Relaxed crystal structures

Rb2HgSe2 (Pbam), relaxed in r2SCAN+rVV10:
{"group": "Pbam", "cell": {"a": 7.951, "b": 9.781, "c": 4.567}, "sites": [["Rb", "4g", 0.1152, 0.3415, 0], ["Hg", "2b", 0, 0, 0.5], ["Se", "4h", 0.2245, 0.6088, 0.5]]}

Mg2HgZnSe4 (I-42m), relaxed in r2SCAN+rVV10:
{"group": "I-42m", "cell": {"a": 5.938, "c": 11.663}, "sites": [["Mg", "4d", 0, 0.5, 0.25], ["Hg", "2a", 0, 0, 0], ["Zn", "2b", 0, 0, 0.5], ["Se", "8i", 0.2339, 0.2339, 0.3744]]}

HgCdSe2 (P-4m2), relaxed in r2SCAN+rVV10:
{"group": "P-4m2", "cell": {"a": 4.332, "c": 6.124}, "sites": [["Cd", "1a", 0, 0, 0], ["Hg", "1c", 0.5, 0.5, 0.5], ["Se", "2g", 0, 0.5, 0.2469]]}
